Relaxed surfaces of BaTh3As4 (R-3m)

Miller indices refer to the conventional cell with roughly a = 4.3 Å, c = 43.2 Å. A slab's termination, or an adsorbate's site, needn't be the most stable one. Unless it was free, the lattice is the bulk crystal's, which may come from another functional.

A (01-18) slab (16 As, 4 Ba and 12 Th atoms), relaxed in r2SCAN+rVV10:
32
Lattice="4.3107 0 0 0 17.5507 0 0 0 25.4309" pbc="T T F"
As 0 4.396 7.856
Ba 2.155 7.004 7.905
As 0 0.282 8.106
As 0 9.571 8.148
As 0 13.667 8.116
Th 2.155 2.442 8.18
Th 2.155 11.579 8.352
Th 2.155 15.739 8.422
As 2.155 2.35 11.045
Ba 0 4.867 11.129
Th 0 0.273 11.219
As 2.155 7.322 11.186
Th 0 9.364 11.181
As 2.155 11.513 11.205
Th 0 13.659 11.228
As 2.155 15.753 11.299
As 0 9.372 14.132
As 0 0.251 14.245
Th 2.155 7.3 14.212
Th 2.155 11.465 14.203
As 0 13.611 14.226
Th 2.155 15.76 14.25
Ba 2.155 2.707 14.302
As 0 5.223 14.386
Th 0 9.385 17.009
Th 0 13.545 17.079
Th 0 5.131 17.251
As 2.155 7.292 17.325
As 2.155 11.457 17.315
As 2.155 15.553 17.283
Ba 0 0.569 17.526
As 2.155 3.178 17.575

A (0001) slab (8 As, 2 Ba and 6 Th atoms), relaxed in r2SCAN+rVV10:
16
Lattice="4.3107 0 0 0 7.4664 0 0 0 30.2542" pbc="T T F"
Ba 0 7.404 8.203
As 2.155 1.224 10.027
As 0 4.993 10.116
Th 0 2.516 11.645
Th 2.155 6.189 11.71
As 0 0.023 13.413
As 2.155 3.712 13.415
Th 2.155 1.244 15.127
Th 0 4.978 15.127
As 0 2.466 16.841
As 2.155 6.243 16.839
Th 2.155 3.766 18.545
Th 0 7.439 18.609
As 0 4.962 20.138
As 2.155 1.265 20.227
Ba 0 2.551 22.051

A (0 1 -1 11) slab (32 As, 8 Ba and 24 Th atoms), relaxed in r2SCAN+rVV10 with the first 26 atoms held:
64
Lattice="8.6214 0 0 2.1554 19.9071 0 0 0 26.6424" pbc="T T F"
Th 2.155 1.896 11.41
Th 6.466 1.896 11.41
As 4.311 4.003 11.691
As 8.621 4.003 11.691
Th 2.155 6.103 11.966
Th 6.466 6.103 11.966
As 4.311 8.203 12.241
As 8.621 8.203 12.241
Th 2.155 10.31 12.522
Th 6.466 10.31 12.522
As 4.311 12.345 12.735
As 8.621 12.345 12.735
Ba 2.155 14.773 13.321
Ba 6.466 14.773 13.321
As 4.311 17.201 13.907
As 8.621 17.201 13.907
Th 2.155 19.237 14.12
Th 6.466 19.237 14.12
As 2.155 1.436 14.401
As 6.466 1.436 14.401
Th 4.311 3.536 14.676
Th 8.621 3.536 14.676
As 2.155 5.636 14.952
As 6.466 5.636 14.952
Th 4.311 7.743 15.233
Th 8.621 7.743 15.233
Ba 8.622 0.492 7.932
As 2.129 2.633 8.488
As 6.492 2.631 8.483
Th 4.311 4.509 8.872
Th 8.62 4.601 8.903
As 2.174 6.654 8.894
As 6.447 6.655 8.898
Th 4.311 8.665 9.427
Th 8.62 8.664 9.432
As 2.155 10.781 9.453
As 6.466 10.783 9.468
Th 4.309 12.888 9.922
Th 8.623 12.885 9.924
As 6.466 14.847 9.983
As 2.155 14.872 9.974
Ba 4.348 17.33 10.603
Ba 8.584 17.329 10.606
As 2.156 19.729 11.052
As 6.465 19.766 11.18
As 2.156 9.781 15.462
As 6.466 9.817 15.591
Ba 4.273 12.216 16.039
Ba 8.658 12.217 16.037
As 2.155 14.699 16.659
As 6.466 14.674 16.668
Th 4.313 16.659 16.72
Th 8.62 16.662 16.719
Th 2.155 0.974 17.215
Th 6.467 0.975 17.21
As 2.156 18.764 17.174
As 6.466 18.765 17.189
As 4.292 2.985 17.748
As 8.641 2.984 17.745
Th 6.467 5.038 17.739
Th 2.155 5.13 17.771
As 4.337 7.006 18.155
As 8.596 7.008 18.159
Ba 6.466 9.147 18.71

A (01-15) slab (24 As, 6 Ba and 18 Th atoms), relaxed in r2SCAN+rVV10:
48
Lattice="8.6214 0 0 2.1554 15.7365 0 0 0 26.0869" pbc="T T F"
Ba 2.16 15.199 7.641
As 4.258 12.978 8.173
As 8.675 12.979 8.157
Th 6.47 11.271 8.876
Th 2.151 11.177 8.953
As 4.333 9.103 9.251
As 8.598 9.114 9.276
As 8.622 5.061 9.938
Th 2.149 7.128 9.897
Th 6.47 7.127 9.891
As 4.308 5.062 9.951
As 8.621 1.017 10.647
Th 2.158 3.09 10.629
Th 6.461 3.089 10.624
As 4.309 1.113 10.842
Ba 4.357 14.317 11.182
Ba 8.573 14.314 11.169
As 6.472 11.795 11.721
As 2.148 11.817 11.769
Th 4.307 9.81 12.274
Th 8.624 9.798 12.308
As 2.156 7.738 12.67
As 6.465 7.74 12.664
Th 4.311 5.654 13.043
Th 8.621 5.654 13.043
As 2.157 3.569 13.423
As 6.465 3.57 13.417
Th 4.314 1.498 13.813
Th 8.619 1.51 13.779
As 8.629 15.228 14.318
As 4.305 15.25 14.366
Ba 2.204 12.73 14.918
Ba 6.42 12.728 14.905
As 4.312 10.195 15.245
As 8.621 10.291 15.44
Th 2.16 8.219 15.463
Th 6.463 8.219 15.458
As 4.313 6.246 16.136
As 8.621 6.247 16.149
Th 2.151 4.182 16.196
Th 6.472 4.18 16.19
As 4.289 2.205 16.835
As 8.645 2.194 16.811
Th 6.471 0.131 17.134
Th 2.152 0.038 17.211
As 2.102 14.066 17.93
As 6.519 14.066 17.913
Ba 8.616 11.845 18.446
